Relaxed point defects in Y2AgGa (Fm-3m)

Each is one defect in a periodic cell, named by the atoms that it adds and removes. Nearby atoms may have rearranged, and its site needn't be the most stable one. Unless it was free, the lattice is the bulk crystal's, which may come from another functional.

One Ga vacancy (Ag12Ga11Y24), relaxed in r2SCAN:
47
Lattice="7.2124 0 7.2124 0 -7.2124 -7.2124 0 0 -21.6373" pbc="T T T"
Y 1.802 -5.411 -23.439
Ag 3.61 -3.603 -21.626
Y 1.812 -5.4 -19.829
Y 5.416 -5.414 -19.841
Y 1.798 -1.797 -19.841
Ga 3.643 -3.569 -18.068
Ga 0.004 -7.208 -18.031
Ag 0 -3.606 -18.031
Ag 7.201 -3.603 -18.035
Ag 3.61 -0.011 -18.035
Y 1.823 -5.389 -16.248
Y 5.405 -5.4 -16.237
Y 1.812 -1.808 -16.237
Y 5.416 -1.797 -16.223
Ga 3.606 -7.208 -14.429
Ga 0.004 -3.606 -14.429
Ag 3.606 -3.606 -14.425
Ga 7.208 -3.606 -14.421
Ag 0 0 -14.425
Ga 3.606 -0.004 -14.421
Y 1.797 -5.416 -12.627
Y 5.4 -5.405 -12.612
Y 1.808 -1.812 -12.612
Y 5.389 -1.823 -12.601
Ag 3.603 -7.201 -10.815
Ag 0.011 -3.61 -10.815
Ga 3.569 -3.643 -10.782
Ag 3.606 0 -10.819
Ga 7.208 -0.004 -10.819
Y 1.791 -5.422 -9.003
Y 5.414 -5.416 -9.009
Y 1.797 -1.798 -9.009
Y 5.4 -1.812 -9.02
Ga 0 -3.606 -7.212
Ag 3.603 -3.61 -7.223
Ag 0 0 -7.213
Y 1.815 -5.397 -5.391
Y 5.397 -5.391 -5.397
Y 1.822 -1.815 -5.397
Y 5.411 -1.802 -5.411
Ga 0 0 -3.606
Y 5.391 -5.397 -1.815
Y 1.815 -1.822 -1.815
Y 5.397 -1.815 -1.822
Ag 0 0 0
Ga 3.606 0 0
Y 5.422 -1.791 1.791
